Relaxed point defects in CsSiC3 (P-3m1)

Each is one defect in a periodic cell, named by the atoms that it adds and removes. Nearby atoms may have rearranged, and its site needn't be the most stable one. Unless it was free, the lattice is the bulk crystal's, which may come from another functional.

O in place of one C atom (C41Cs14OSi14), relaxed in r2SCAN:
70
Lattice="-2.13 -11.0678 0 10.65 3.6893 0 -4.26 -7.3785 12.1" pbc="T T T"
C 3.545 -8.607 0.005
C 1.408 -7.394 0.041
C 2.827 -7.38 0.012
C -0.709 -6.174 0.018
C 0.711 -6.152 0.017
C 1.413 -4.896 0.011
C 2.832 -4.898 0.004
C 3.541 -3.655 0.039
C 4.958 -3.677 0.031
C 5.689 -2.454 0.033
C 7.108 -2.464 0.009
C 7.823 -1.235 0.022
C 9.242 -1.242 0.011
C 7.117 -0.002 0.047
C 0.714 -8.65 0.112
C 2.846 -2.406 0.114
C 4.989 -1.221 0.138
C 5.705 0.001 0.13
C 4.983 1.222 0.124
C 1.451 -9.872 0.337
C 3.582 -1.188 0.344
C 2.932 0.005 0.763
Cs -1.965 -11.074 2.896
Cs 0.024 -7.461 3.146
Cs 4.276 -7.431 3.13
Cs 6.381 -3.677 3.135
Cs 2.138 -3.637 3.136
Cs 8.522 0.022 3.175
Cs 2.256 -11.042 3.345
Si -2.126 -13.523 5.733
Si -2.108 -6.152 5.732
Si 2.121 -6.156 5.746
Si 6.416 -6.17 5.703
Si 0.004 -9.844 5.844
Si 4.26 -2.467 5.811
Si 4.291 -9.815 5.887
Si 4.253 -4.943 6.215
Si -2.114 -8.618 6.305
Si 6.42 -1.221 6.33
Si -0.002 -12.299 6.355
Si 2.119 -8.591 6.428
Si 6.416 -8.603 6.362
Si 0.006 -4.927 6.4
Cs 6.316 -3.713 8.753
Cs 2.153 -3.714 8.927
Cs -4.256 -14.769 8.984
Cs -2.124 -11.056 8.978
Cs 2.143 -11.097 8.974
Cs 4.271 -7.319 8.953
Cs -0.172 -7.378 9.184
O -3.025 -7.378 11.372
C -5.742 -17.225 11.792
C -3.61 -8.596 11.797
C 2.8 -14.756 11.865
C 3.517 -13.529 11.883
C 5.652 -4.916 11.886
C -4.964 -16.064 12.047
C 1.395 -14.755 11.992
C 2.821 -12.297 12.043
C -2.834 -9.76 12.047
C 4.963 -6.15 12.049
C -5.678 -14.796 12.087
C -0.728 -13.515 12.087
C 0.688 -13.522 12.053
C 1.403 -12.293 12.081
C -4.964 -11.062 12.084
C 3.555 -11.082 12.075
C -3.546 -11.032 12.086
C 3.55 -6.148 12.09
C 2.828 -4.917 12.056
